Relaxed crystal structures

Tm2Ni3Si5 (Ibam), relaxed in r2SCAN:
{"group": "Ibam", "cell": {"a": 9.514, "b": 10.934, "c": 5.575}, "sites": [["Tm", "8j", 0.2357, 0.3687, 0], ["Ni", "4a", 0, 0, 0.25], ["Ni", "8j", 0.1145, 0.6342, 0], ["Si", "4b", 0.5, 0, 0.25], ["Si", "8g", 0, 0.2346, 0.25], ["Si", "8j", 0.1522, 0.1073, 0]]}

Ni24OsSi7 (Pm-3m), relaxed in r2SCAN:
{"group": "Pm-3m", "cell": {"a": 6.964}, "sites": [["Os", "1a", 0, 0, 0], ["Si", "3d", 0.5, 0, 0], ["Si", "3c", 0, 0.5, 0.5], ["Si", "1b", 0.5, 0.5, 0.5], ["Ni", "12i", 0, 0.2526, 0.2526], ["Ni", "12j", 0.5, 0.2509, 0.2509]]}

Ni24OsSi7 (Pm-3m), relaxed in PBEsol:
{"group": "Pm-3m", "cell": {"a": 6.953}, "sites": [["Os", "1a", 0, 0, 0], ["Si", "3d", 0.5, 0, 0], ["Si", "3c", 0, 0.5, 0.5], ["Si", "1b", 0.5, 0.5, 0.5], ["Ni", "12i", 0, 0.2516, 0.2516], ["Ni", "12j", 0.5, 0.2507, 0.2507]]}

Ni23OsSi8 (P4/mmm), relaxed in r2SCAN:
{"group": "P4/mmm", "cell": {"a": 6.94, "c": 7.029}, "sites": [["Os", "1a", 0, 0, 0], ["Ni", "1b", 0, 0, 0.5], ["Ni", "1c", 0.5, 0.5, 0], ["Ni", "1d", 0.5, 0.5, 0.5], ["Ni", "2f", 0, 0.5, 0], ["Ni", "2e", 0, 0.5, 0.5], ["Si", "4j", 0.2524, 0.2524, 0], ["Si", "4k", 0.251, 0.251, 0.5], ["Ni", "8s", 0.2533, 0, 0.2574], ["Ni", "8t", 0.2504, 0.5, 0.2493]]}

Ni30OsSi9 (I4/m), relaxed in r2SCAN:
{"group": "I4/m", "cell": {"a": 11.001, "c": 6.958}, "sites": [["Os", "2a", 0, 0, 0], ["Si", "2b", 0, 0, 0.5], ["Si", "8h", 0.3003, 0.9003, 0], ["Si", "8h", 0.4008, 0.1989, 0], ["Ni", "8h", 0.2018, 0.1008, 0], ["Ni", "4c", 0, 0.5, 0], ["Ni", "8h", 0.299, 0.3992, 0], ["Ni", "16i", 0.1515, 0.9498, 0.2527], ["Ni", "16i", 0.3509, 0.0505, 0.2503], ["Ni", "8f", 0.25, 0.25, 0.25]]}

ReNi23Si8 (P4/mmm), relaxed in r2SCAN:
{"group": "P4/mmm", "cell": {"a": 6.958, "c": 7.011}, "sites": [["Re", "1a", 0, 0, 0], ["Ni", "1b", 0, 0, 0.5], ["Ni", "1c", 0.5, 0.5, 0], ["Ni", "1d", 0.5, 0.5, 0.5], ["Ni", "2f", 0, 0.5, 0], ["Ni", "2e", 0, 0.5, 0.5], ["Si", "4j", 0.2564, 0.2564, 0], ["Si", "4k", 0.2503, 0.2503, 0.5], ["Ni", "8s", 0.2533, 0, 0.2553], ["Ni", "8t", 0.2502, 0.5, 0.2506]]}

Ni30OsSi9 (Cm), relaxed in r2SCAN:
{"group": "Im", "cell": {"a": 10.979, "b": 7.008, "c": 10.976, "beta": 89.96}, "sites": [["Os", "2a", 0.2001, 0, 0.0999], ["Ni", "2a", 0.9996, 0, 0.9999], ["Si", "2a", 0.4993, 0, 0.4998], ["Si", "2a", 0.2996, 0, 0.898], ["Si", "2a", 0.0973, 0, 0.3006], ["Si", "2a", 0.7027, 0, 0.0989], ["Si", "2a", 0.9024, 0, 0.7025], ["Si", "2a", 0.4046, 0, 0.202], ["Si", "2a", 0.8005, 0, 0.399], ["Si", "2a", 0.5993, 0, 0.8], ["Si", "2a", 0.2007, 0, 0.6004], ["Ni", "2a", 0.8995, 0, 0.2018], ["Ni", "2a", 0.7999, 0, 0.9016], ["Ni", "2a", 0.1016, 0, 0.7983], ["Ni", "2a", 0.0028, 0, 0.499], ["Ni", "2a", 0.4994, 0, 0.0003], ["Ni", "2a", 0.2976, 0, 0.3981], ["Ni", "2a", 0.6003, 0, 0.2964], ["Ni", "2a", 0.7014, 0, 0.6004], ["Ni", "2a", 0.3971, 0, 0.7024], ["Ni", "4b", 0.1501, 0.2585, 0.9483], ["Ni", "4b", 0.0483, 0.2587, 0.1506], ["Ni", "4b", 0.8488, 0.2541, 0.0497], ["Ni", "4b", 0.9497, 0.2524, 0.8494], ["Ni", "4b", 0.3531, 0.2578, 0.0503], ["Ni", "4b", 0.9499, 0.2505, 0.3506], ["Ni", "4b", 0.6498, 0.2486, 0.9498], ["Ni", "4b", 0.0512, 0.2489, 0.649], ["Ni", "4b", 0.251, 0.2573, 0.252], ["Ni", "4b", 0.75, 0.2485, 0.2497]]}

Ni30OsSi9 (C2/m), relaxed in r2SCAN:
{"group": "I2/m", "cell": {"a": 10.972, "b": 7.017, "c": 10.976, "beta": 90.03}, "sites": [["Ni", "2a", 0, 0, 0], ["Si", "2b", 0, 0.5, 0], ["Os", "2d", 0.5, 0, 0], ["Ni", "2c", 0.5, 0.5, 0], ["Si", "4i", 0.2958, 0, 0.9003], ["Si", "4i", 0.099, 0, 0.297], ["Si", "4i", 0.3988, 0, 0.2028], ["Si", "4i", 0.7987, 0, 0.3997], ["Ni", "4i", 0.2018, 0, 0.1], ["Ni", "4i", 0.8982, 0, 0.1988], ["Ni", "4i", 0.3015, 0, 0.3983], ["Ni", "4i", 0.6002, 0, 0.2973], ["Ni", "8j", 0.1501, 0.2537, 0.95], ["Ni", "8j", 0.0498, 0.2508, 0.1504], ["Ni", "8j", 0.3483, 0.259, 0.051], ["Ni", "8j", 0.949, 0.2417, 0.3484], ["Ni", "4e", 0.25, 0.25, 0.25], ["Ni", "4f", 0.75, 0.25, 0.25]]}
